Relaxed structures: amorphous Si92Al8 oxynitride with 82% N

A learned potential made each cell by melting and quenching, and DFT then relaxed it at 0 K.

A cell of the glass, with its volume free (Al3N47O10Si38), relaxed in r2SCAN+rVV10:
98
Lattice="10.3161 0 0 0 10.3161 0 0 0 10.3161" pbc="T T T"
Si 8.241 6.592 0.04
O 0.729 2.224 0.056
N 8.266 2.262 0.237
N 7.692 5.005 0.234
N 1.242 9.204 0.262
O 8.826 9.745 0.257
N 9.728 7.117 0.51
O 7.265 7.874 0.495
Si 4.471 9.169 0.474
Al 5.641 5.325 0.602
Si 4.553 2.622 0.696
N 3.094 3.5 0.775
N 5.846 3.602 1.048
Si 0.586 5.873 1.025
O 3.41 8.098 1.048
Si 7.505 3.473 1.175
Al 1.488 2.911 1.509
Si 1.966 8.359 1.685
O 4.749 1.405 1.751
N 0.156 4.427 1.808
N 5.554 9.35 1.852
N 5.763 6.493 2.011
O 1.393 6.883 1.982
Si 6.516 8.004 2.138
Si 5.544 0.478 2.834
N 8.018 3.537 2.83
N 1.823 1.675 2.902
N 2.029 9.126 3.169
N 7.217 0.688 3.437
Si 9.742 4.277 3.36
Si 4.915 5.973 3.408
Si 2.614 0.399 3.596
O 5.339 4.378 3.612
N 7.548 8.202 3.553
O 2.132 3.945 3.678
N 3.348 6.424 3.715
Si 6.877 4.132 4.037
N 4.334 0.368 4.06
Al 8.303 2.066 4.183
O 7.837 5.495 4.155
Si 1.408 2.592 4.32
N 10.018 2.818 4.261
Si 2.112 5.432 4.302
N 0.283 5.585 4.343
Si 7.538 9.7 4.486
N 5.656 6.649 4.833
Si 7.318 6.928 4.757
Si 2.07 8.753 4.888
N 1.936 0.121 5.192
N 7.085 3.019 5.288
Si 4.098 6.732 5.635
N 3.612 8.401 5.581
Si 4.571 9.861 5.606
Si 10.189 6.509 5.685
N 6.278 9.582 5.658
N 0.927 7.89 5.795
N 2.168 2.523 5.907
N 2.814 5.415 5.879
N 8.738 0.029 6.015
N 8.553 7.122 5.97
Si 2.406 0.927 6.604
Si 2.973 3.868 6.634
Si 6.256 2.917 6.776
Si 7.202 0.001 6.901
N 4.659 3.664 6.877
N 4.031 0.481 7.045
N 4.787 6.527 7.267
N 0.371 6.08 7.35
N 6.401 1.371 7.513
Si 1.143 7.617 7.501
Si 9.96 10.308 7.504
Si 8.512 7.676 7.581
N 1.373 0.227 7.84
Si 5.211 4.971 7.845
N 6.772 4.218 7.893
N 7.414 8.912 7.96
N 2.233 3.964 8.194
N 10.002 8.566 8.23
Si 0.752 4.834 8.449
N 2.53 7.972 8.431
Si 4.959 0.874 8.609
N 9.164 1.038 8.597
N 9.6 3.929 8.685
N 8.112 6.465 8.668
Si 4.051 7.129 8.661
Si 8.084 4.741 8.763
Si 2.237 9.632 9.159
O 4.705 2.288 9.395
Si 6.581 8.803 9.404
Si 9.706 2.418 9.546
N 4.368 5.431 9.457
N 5.115 8.078 9.561
Si 2.849 4.475 9.739
N 3.705 10.287 9.717
N 6.366 0.13 9.75
Si 7.987 0.715 9.881
N 1.431 5.46 9.928
Si 10.017 8.706 10.161

A cell of the glass, with its volume free (Al4N50O11Si40), relaxed in r2SCAN+rVV10:
105
Lattice="10.7156 0 0 0 10.7156 0 0 0 10.7156" pbc="T T T"
Si 4.772 1.986 0.036
N 2 5.607 -0.001
N 4.628 3.771 0.139
N 3.209 1.367 0.174
N 8.204 2.927 0.164
O 4.134 7.321 0.293
Si 10.697 0.349 0.592
N 1.653 8.254 0.952
O 10.483 4.199 1.063
Al 3.17 4.584 1.103
O 8.352 7.799 1.116
Si 9.168 6.396 1.204
Si 4.899 8.374 1.289
Si 7.144 2.509 1.367
Si 1.534 6.547 1.365
N 7.162 10.211 1.437
N 0.631 1.569 1.526
N 5.695 1.665 1.477
O 10.298 9.792 1.607
Si 2.4 1.725 1.685
N 2.215 3.38 2.011
N 10.628 6.884 1.989
Si 0.537 3.188 2.105
N 4.352 9.763 2.069
Si 0.54 8.586 2.236
Si 7.619 8.728 2.19
Si 5.71 0.108 2.308
O 8.376 5.327 2.259
N 2.733 5.99 2.436
N 6.115 7.784 2.453
N 7.637 2.763 2.914
N 3.025 1.197 3.216
Si 8.714 4.062 3.254
N 10.31 3.424 3.488
Al 3.061 10.079 3.455
N 1.511 8.913 3.611
Si 6.087 6.742 3.733
O 8.352 8.819 3.654
N 6.184 0.271 3.932
Si 3.132 5.678 4.022
N 4.906 5.677 4.007
Si 6.769 1.93 4.193
Si 3.493 2.348 4.439
N 5.256 2.707 4.363
N 3.22 4.084 4.765
N 8.48 4.264 4.907
N 7.254 6.71 4.909
Si 4.996 4.253 5.003
Si 8.185 8.137 5.139
Si 10.129 3.748 5.189
Si 2.105 8.445 5.188
N 2.488 6.678 5.324
N 3.383 9.632 5.258
N 7.765 1.293 5.479
N 0.137 5.218 5.514
Si 6.617 10.667 5.62
O 9.554 7.66 5.828
Si 7.526 5.242 5.906
N 3.084 1.738 6.013
N 7.312 9.166 6.208
N 6.107 4.433 6.258
Si 3.61 0.156 6.422
Si 1.583 5.553 6.381
N 10.232 2.62 6.487
O 1.249 8.862 6.527
Si 9.976 6.243 6.578
N 5.373 0.345 6.722
Si 8.87 1.544 6.774
N 1.866 4.118 7.284
N 8.571 5.551 7.26
O 9.581 0.153 7.366
Si 2.993 2.793 7.45
N 0.628 6.493 7.538
Al 6.375 3.209 7.699
Si 0.533 3.084 7.899
Si 0.981 8.073 7.913
Si 7.028 8.688 7.88
N 7.833 2.049 8.049
N 3.368 0.045 8.235
N 4.523 3.103 8.202
O 5.387 9.006 8.252
Si 5.043 10.679 8.362
N 1.746 2.031 8.465
N 6.972 7.177 8.576
Si 7.791 5.738 8.848
Si 9.449 10.118 8.83
N 4.241 5.993 8.926
N 6.635 4.513 9.013
N 10.582 8.828 8.996
N 7.787 9.705 9.042
N 2.289 8.025 9.065
N 10.06 3.268 9.164
Si 4.944 4.46 9.283
Al 5.327 7.462 9.345
Si 2.362 0.815 9.45
Si 8.774 2.086 9.463
N 5.705 0.657 9.806
Si 2.944 6.618 9.791
N 9.466 0.616 10.096
Si 1.279 8.888 10.153
N 8.932 5.709 10.292
N 1.288 10.548 10.317
Si 6.813 10.131 10.421
Si 9.519 4.134 10.495
O 5.871 8.735 10.656

A cell of the glass, with its volume free (Al3N47O10Si38), relaxed in r2SCAN+rVV10:
98
Lattice="10.2467 0 0 0 10.2467 0 0 0 10.2467" pbc="T T T"
N 7.349 3.672 0.016
Si 1.473 3.255 0.059
Si 6.516 5.264 0.08
Si 5.999 8.216 0.241
N 0.333 10.07 0.174
Si 9.899 8.439 0.3
Si 2.091 6.075 0.549
N 6.048 9.891 0.718
Si 8.913 3.5 0.8
N 0.756 7.201 0.828
Si 9.608 0.269 1.553
N 4.026 0.637 1.619
N 9.209 2.002 1.576
N 5.871 5.237 1.578
N 8.847 8.937 1.611
N 1.625 2.683 1.682
N 4.975 7.778 1.65
O 9.05 4.549 2.107
Al 5.9 3.567 2.24
Si 5.694 0.409 2.288
Si 3.135 2.049 2.275
N 2.227 5.808 2.261
Si 3.985 8.988 2.437
N 4.075 3.436 2.467
Si 1.302 7.292 2.499
N 6.435 1.813 2.667
Si 0.296 2.229 2.724
Si 5.576 6.486 2.668
N 2.365 8.728 2.776
N 0.329 0.538 2.938
Si 3.256 4.771 3.257
Al 8.505 7.993 3.28
N 0.083 7.477 3.645
N 5.062 9.677 3.64
Si 1.692 10.139 3.642
N 2.767 1.257 3.741
O 4.443 5.853 3.695
N 6.949 6.78 3.659
Si 8.93 4.252 3.755
N 7.149 3.903 3.856
N 10.234 3.22 4.13
Si 6.598 2.293 4.28
O 8.196 9.232 4.449
N 2.612 3.949 4.64
Si 7.06 5.453 4.783
Si 3.284 2.347 5.005
O 7.702 1.478 5.119
N 8.774 5.401 5.056
Si 0.805 7.922 5.116
N 5.094 2.386 5.172
N 1.287 9.568 5.192
O 2.176 6.99 5.28
Si 4.806 9.655 5.361
Si 1.132 3.518 5.512
Si 7.759 10.167 5.64
N 4.669 8.063 5.984
O 3.569 0.226 6.147
N 1.903 2.061 6.098
N 6.098 4.88 6.102
N 6.222 9.909 6.337
Si 1.882 0.372 6.405
Si 3.285 7.214 6.433
Si 9.633 5.871 6.476
N 10.072 7.573 6.461
Si 5.454 3.332 6.55
N 0.586 4.638 6.744
N 8.79 10.083 6.998
Si 5.846 8.487 7.238
O 4.027 3.344 7.309
N 3.954 5.979 7.343
Si 5.697 5.848 7.416
N 6.9 7.154 7.389
N 9.484 2.568 7.61
O 6.569 2.776 7.607
O 2.621 8.143 7.615
Si 9.944 8.921 7.551
N 1.025 10.074 7.819
Si 8.752 1.219 7.956
N 8.854 5.514 8.018
Si 9.848 4.071 8.168
Si 8.106 6.93 8.659
Al 3.58 2.673 8.799
N 5.206 8.534 8.88
N 5.445 5.108 9.002
Si 3.757 5.547 8.986
N 9.277 8.162 8.956
Si 3.473 8.357 8.989
O 7.699 1.163 9.197
Si 6.628 2.425 9.204
N 2.006 1.996 9.315
Si 1.569 0.354 9.374
N 5.036 1.911 9.595
N 3.136 9.871 9.634
N 10.184 3.918 9.925
N 2.601 4.548 9.866
N 3.23 6.921 9.862
N 7.186 6.89 10.146
Si 4.598 0.393 10.232

A cell of the glass, with its volume free (Al4N50O11Si40), relaxed in r2SCAN+rVV10:
105
Lattice="10.5883 0 0 0 10.5883 0 0 0 10.5883" pbc="T T T"
N 2.701 2.66 0.006
Si 6.66 2.758 0.041
N 5.394 4.006 0.059
Si 3.67 4.091 0.085
Si 4.903 10.506 0.133
N 8.167 2.817 0.898
Si 1.196 7.087 0.853
N 9.966 7.002 0.986
N 0.039 2.878 1.094
N 2.116 8.513 1.061
Al 5.46 6.047 1.248
Si 0.773 9.876 1.228
Si 10.257 5.196 1.329
Si 8.329 9.976 1.286
Si 1.654 2.297 1.399
O 3.717 5.058 1.487
N 4.756 9.765 1.649
N 1.284 5.633 1.703
N 7.457 8.568 1.828
N 1.571 0.632 1.99
O 6.957 5.689 2.045
N 9.867 9.418 1.965
Si 3.557 8.571 2.105
Si 9.264 2.966 2.248
Si 9.01 7.897 2.202
O 7.772 0.479 2.311
N 4.756 7.378 2.289
N 9.353 4.625 2.597
Si 5.877 8.7 2.588
N 2.282 3.199 2.735
Si 2.468 4.914 2.661
Si 7.985 5.449 3.245
N 2.708 9.103 3.437
Si 2.433 0.181 3.476
N 3.89 1.07 3.606
N 8.888 6.983 3.617
N 9.2 2.176 3.736
Si 7.95 0.994 3.828
Si 3.427 2.671 3.938
N 4.685 3.834 3.999
N 6.431 1.661 4.11
N 2.587 5.582 4.194
N 5.681 9.325 4.257
Si 5.256 0.435 4.482
N 7.42 4.512 4.526
Si 6.194 3.293 4.686
Si 4.102 5.226 4.912
Si 9.869 7.303 5.01
N 0.899 7.723 5.02
Si 2.082 8.896 5.006
N 1.718 0.013 5.086
N 5.251 6.355 5.242
N 8.585 0.447 5.339
O 2.637 2.466 5.366
Si 9.345 2.067 5.479
Al 1.453 6.061 5.63
O 10.094 5.722 5.662
Al 8.459 4.885 6.042
O 3.344 8.544 5.98
Si 4.961 8.901 5.964
Si 1.752 1.37 6.139
N 9.037 8.309 6.056
N 5.046 0.1 6.216
N 0.185 1.974 6.307
N 5.691 2.875 6.277
O 3.478 4.511 6.31
N 8.496 3.134 6.525
Si 8.807 9.917 6.558
Si 5.894 6.31 6.762
N 7.622 6.187 7.087
Si 5.542 1.431 7.187
Si 4.553 3.723 7.227
O 1.924 6.266 7.306
N 5.507 7.898 7.342
Si 8.265 7.703 7.461
O 7.647 9.3 7.669
N 9.941 10.395 7.769
Si 0.083 1.372 7.932
N 5.32 5.088 7.87
N 7.067 1.163 8.007
N 1.815 1.291 7.956
Si 8.063 2.601 8.062
N 4.313 2.292 8.212
Si 2.44 6.4 8.789
N 9.605 2.287 8.921
N 9.274 7.787 8.876
Si 5.278 7.915 9.045
Si 3.037 1.58 9.149
O 3.45 7.793 9.145
N 7.334 3.662 9.205
Si 9.731 9.532 9.249
Si 6.977 0.025 9.325
Si 6.13 4.975 9.331
O 3.11 5.093 9.496
N 5.734 9.451 9.6
N 1.123 6.892 9.746
Si 9.987 6.576 9.794
Al 2.347 9.199 9.798
N 3.389 0.102 9.928
N 5.87 6.57 9.999
N 0.592 9.817 10.105
N 9.787 4.923 10.231
N 8.441 10.226 10.193
Si 9.463 3.215 10.327
N 6.105 1.142 10.52

A cell of the glass, with its volume free (Al3N49O11Si40), relaxed in r2SCAN+rVV10:
103
Lattice="10.5246 0 0 0 10.5246 0 0 0 10.5246" pbc="T T T"
Si 3.418 3.807 0.099
N 2.25 5.116 0.108
Si 5.662 7.734 0.105
N 5.233 6.043 0.173
Si 2.863 8.75 0.365
Si 7.847 8.786 0.407
O 8.033 10.504 0.363
N 9.987 4.264 0.503
Si 2.118 1.151 0.647
N 9.447 8.204 0.64
Si 10.509 2.732 1.104
Si 0.875 5.046 1.242
N 6.544 8.284 1.472
N 7.163 2.148 1.595
N 4.021 3.984 1.696
Si 5.072 5.32 1.777
Si 8.228 0.964 1.89
O 2.701 8.458 1.943
O 6.527 4.723 1.995
N 1.235 3.577 2.103
N 0.585 6.516 2.081
N 9.776 1.649 2.2
Si 9.707 7.574 2.279
N 1.969 1.081 2.356
Si 7.059 3.356 2.712
Si 1.554 7.716 2.837
Si 2.781 3.684 2.885
N 4.872 6.59 2.92
O 4.678 0.645 3.042
N 8.272 7.052 3.028
O 8.128 10.362 3.045
Si 6.508 7.52 3.063
Si 0.434 1.64 3.435
N 0.189 8.609 3.353
N 8.308 4.173 3.545
O 2.667 5.19 3.511
Si 3.069 0.872 3.663
O 6.144 2.85 4.058
N 3.203 2.58 4.165
Si 8.068 5.788 4.213
Si 3.766 6.179 4.25
O 2.498 7.478 4.191
N 6.171 8.919 4.184
Si 5.201 10.342 4.326
N 1.045 0.51 4.595
N 10.467 2.717 4.744
Al 7.794 9.973 4.672
N 6.652 6.546 4.803
Si 0.246 9.516 4.854
N 3.6 10.099 4.878
Si 9.1 3.674 4.968
Si 2.893 8.666 5.449
N 9.081 5.351 5.478
Si 5.879 7.818 5.511
N 6.374 0.53 5.562
Si 6.437 2.361 5.571
N 4.097 5.069 5.564
Si 3.676 3.388 5.661
N 9.254 9.561 5.679
N 4.163 7.481 5.788
Al 1.088 1.904 5.974
N 7.971 2.903 6.128
N 1.341 8.903 6.075
N 5.027 2.712 6.542
N 2.228 3.324 6.488
O 0.506 5.713 6.852
Si 4.133 6.103 6.928
Si 9.377 5.902 7.025
N 6.158 8.632 6.967
Si 6.324 10.312 7.289
Si 1.577 4.58 7.368
N 8.544 7.399 7.409
Si 9.039 9.127 7.363
N 1.039 0.963 7.588
Si 1.283 9.789 7.604
Si 8.197 3.11 7.85
N 5.667 6.173 7.906
O 2.875 9.448 7.936
N 2.8 5.817 7.993
Si 6.933 7.481 8.013
N 7.862 10.24 8.007
Si 5.224 2.354 8.243
N 8.713 4.743 8.195
N 5.042 0.525 8.344
N 10.431 9.072 8.445
N 6.842 2.4 8.611
N 0.762 3.727 8.592
Si 0.412 2.021 8.809
N 9.265 2.143 8.778
Si 3.896 10.01 9.106
Si 5.306 5.231 9.248
Al 7.945 1.024 9.318
N 4.563 3.744 9.251
Si 10.002 4.652 9.353
N 0.123 6.255 9.352
Si 1.893 6.279 9.436
N 7.013 8.018 9.612
Si 0.017 7.928 9.776
N 4.35 8.563 10.017
N 1.723 7.859 10.07
N 2.816 10.367 10.416
N 0.636 1.63 10.48
O 3.086 2.264 10.495
